Relaxed structures: Cu4TiP2As2

In Cu4TiP2As2, one P atom in 8 (4-fold site) was replaced by S or Ge. All runs used one cell of 36 atoms, in which the atoms and the lattice relaxed.

Cu4TiP2As2 (P4/mmm), relaxed in PBEsol (VASP):
{"group": "P4/mmm", "cell": {"a": 3.51, "c": 11.603}, "sites": [["As", "2h", 0.5, 0.5, 0.2795], ["Cu", "4i", 0, 0.5, 0.135], ["P", "1a", 0, 0, 0], ["P", "1b", 0, 0, 0.5], ["Ti", "1d", 0.5, 0.5, 0.5]]}

S substituting for P (4-fold site) in Cu4TiP2As2 (P4/mmm), 1 in 8, relaxed in PBEsol (VASP):
{"group": "I4/mmm", "cell": {"a": 7.018, "c": 23.195}, "sites": [["As", "16m", 0.2449, 0.2449, 0.39], ["Cu", "16n", 0, 0.2496, 0.1813], ["Cu", "16n", 0, 0.2503, 0.3167], ["P", "2b", 0, 0, 0.5], ["P", "4c", 0, 0.5, 0], ["P", "4d", 0, 0.5, 0.25], ["P", "4e", 0, 0, 0.2492], ["S", "2a", 0, 0, 0], ["Ti", "8h", 0.2496, 0.2496, 0]]}

Ge substituting for P (4-fold site) in Cu4TiP2As2 (P4/mmm), 1 in 8, relaxed in PBEsol (VASP):
{"group": "I4/mmm", "cell": {"a": 7.108, "c": 22.835}, "sites": [["As", "16m", 0.2398, 0.2398, 0.1111], ["Cu", "16n", 0, 0.2496, 0.3187], ["Cu", "16n", 0, 0.2506, 0.1853], ["Ge", "2a", 0, 0, 0], ["P", "2b", 0, 0, 0.5], ["P", "4c", 0, 0.5, 0], ["P", "4d", 0, 0.5, 0.25], ["P", "4e", 0, 0, 0.2514], ["Ti", "8h", 0.2403, 0.2403, 0.5]]}
